Relaxed crystal structures

MoSi2N4 (P63/mmc), relaxed in r2SCAN:
{"group": "P6_3/mmc", "cell": {"a": 2.895, "c": 20.137}, "sites": [["Mo", "2b", 0, 0, 0.25], ["N", "4f", "1/3", "2/3", 0.1882], ["Si", "4f", "1/3", "2/3", 0.102], ["N", "4f", "1/3", "2/3", 0.5776]]}

WSi2N4 (P63/mmc), relaxed in r2SCAN:
{"group": "P6_3/mmc", "cell": {"a": 2.897, "c": 20.152}, "sites": [["W", "2b", 0, 0, 0.25], ["N", "4f", "1/3", "2/3", 0.1879], ["Si", "4f", "1/3", "2/3", 0.1018], ["N", "4f", "1/3", "2/3", 0.5775]]}

Ta3Si2N6 (P63/mmc), relaxed in r2SCAN:
{"group": "P6_3/mmc", "cell": {"a": 2.945, "c": 31.512}, "sites": [["Ta", "2b", 0, 0, 0.25], ["Ta", "4e", 0, 0, 0.1586], ["N", "4f", "1/3", "2/3", 0.2051], ["N", "4f", "1/3", "2/3", 0.1192], ["Si", "4f", "1/3", "2/3", 0.064], ["N", "4f", "1/3", "2/3", 0.5489]]}

Nb7Si2N10 (P63/mmc), relaxed in r2SCAN:
{"group": "P6_3/mmc", "cell": {"a": 2.952, "c": 54.499}, "sites": [["Nb", "2b", 0, 0, 0.25], ["Nb", "4e", 0, 0, 0.1972], ["Nb", "4e", 0, 0, 0.1444], ["Nb", "4e", 0, 0, 0.0917], ["N", "4f", "1/3", "2/3", 0.2236], ["N", "4f", "1/3", "2/3", 0.171], ["N", "4f", "1/3", "2/3", 0.1188], ["N", "4f", "1/3", "2/3", 0.0688], ["Si", "4f", "1/3", "2/3", 0.0369], ["N", "4f", "1/3", "2/3", 0.5282]]}

Nb15Si4N21 (P-6m2), relaxed in r2SCAN:
{"group": "P-6m2", "cell": {"a": 2.955, "c": 57.03}, "sites": [["Nb", "1e", "2/3", "1/3", 0], ["Nb", "2i", "2/3", "1/3", 0.0504], ["Nb", "2i", "2/3", "1/3", 0.1008], ["Nb", "2g", 0, 0, 0.1497], ["Nb", "2g", 0, 0, 0.3251], ["Nb", "2h", "1/3", "2/3", 0.374], ["Nb", "2h", "1/3", "2/3", 0.4243], ["Nb", "2h", "1/3", "2/3", 0.4748], ["Si", "2h", "1/3", "2/3", 0.2022], ["Si", "2i", "2/3", "1/3", 0.2726], ["N", "2h", "1/3", "2/3", 0.0252], ["N", "2h", "1/3", "2/3", 0.0755], ["N", "2h", "1/3", "2/3", 0.1247], ["N", "2h", "1/3", "2/3", 0.1718], ["N", "2i", "2/3", "1/3", 0.2105], ["N", "2h", "1/3", "2/3", 0.2643], ["N", "2i", "2/3", "1/3", 0.303], ["N", "2i", "2/3", "1/3", 0.3501], ["N", "2i", "2/3", "1/3", 0.3992], ["N", "2i", "2/3", "1/3", 0.4496], ["N", "1f", "2/3", "1/3", 0.5]]}

NbSi2N4 (P63/mmc), relaxed in r2SCAN:
{"group": "P6_3/mmc", "cell": {"a": 2.952, "c": 20.048}, "sites": [["Nb", "2b", 0, 0, 0.25], ["N", "4f", "1/3", "2/3", 0.1871], ["Si", "4f", "1/3", "2/3", 0.1004], ["N", "4f", "1/3", "2/3", 0.5766]]}

V7Si2N10 (P63/mmc), relaxed in r2SCAN:
{"group": "P6_3/mmc", "cell": {"a": 2.78, "c": 51.618}, "sites": [["V", "2b", 0, 0, 0.25], ["V", "4e", 0, 0, 0.1992], ["V", "4e", 0, 0, 0.1483], ["V", "4e", 0, 0, 0.0974], ["N", "4f", "1/3", "2/3", 0.2246], ["N", "4f", "1/3", "2/3", 0.1739], ["N", "4f", "1/3", "2/3", 0.1236], ["N", "4f", "1/3", "2/3", 0.075], ["Si", "4f", "1/3", "2/3", 0.0414], ["N", "4f", "1/3", "2/3", 0.5309]]}

Nb15Si4N21 (P3m1), relaxed in r2SCAN:
{"group": "P3m1", "cell": {"a": 2.959, "c": 56.977}, "sites": [["Nb", "1a", 0, 0, 0], ["Nb", "1c", "2/3", "1/3", 0.0479], ["Nb", "1b", "1/3", "2/3", 0.9521], ["Nb", "1c", "2/3", "1/3", 0.2233], ["Nb", "1c", "2/3", "1/3", 0.2736], ["Nb", "1c", "2/3", "1/3", 0.3241], ["Nb", "1c", "2/3", "1/3", 0.3745], ["Nb", "1c", "2/3", "1/3", 0.425], ["Nb", "1c", "2/3", "1/3", 0.4754], ["Nb", "1c", "2/3", "1/3", 0.5259], ["Nb", "1c", "2/3", "1/3", 0.5763], ["Nb", "1c", "2/3", "1/3", 0.6268], ["Nb", "1c", "2/3", "1/3", 0.6773], ["Nb", "1c", "2/3", "1/3", 0.7276], ["Nb", "1b", "1/3", "2/3", 0.7765], ["Si", "1b", "1/3", "2/3", 0.1006], ["Si", "1c", "2/3", "1/3", 0.8994], ["Si", "1a", 0, 0, 0.1709], ["Si", "1a", 0, 0, 0.8291], ["N", "1b", "1/3", "2/3", 0.024], ["N", "1c", "2/3", "1/3", 0.976], ["N", "1b", "1/3", "2/3", 0.0701], ["N", "1c", "2/3", "1/3", 0.9299], ["N", "1a", 0, 0, 0.1088], ["N", "1a", 0, 0, 0.8911], ["N", "1b", "1/3", "2/3", 0.1626], ["N", "1c", "2/3", "1/3", 0.8374], ["N", "1a", 0, 0, 0.2014], ["N", "1a", 0, 0, 0.2491], ["N", "1a", 0, 0, 0.2991], ["N", "1a", 0, 0, 0.3494], ["N", "1a", 0, 0, 0.3998], ["N", "1a", 0, 0, 0.4502], ["N", "1a", 0, 0, 0.5007], ["N", "1a", 0, 0, 0.5511], ["N", "1a", 0, 0, 0.6016], ["N", "1a", 0, 0, 0.6521], ["N", "1a", 0, 0, 0.7024], ["N", "1a", 0, 0, 0.7516], ["N", "1a", 0, 0, 0.7986]]}
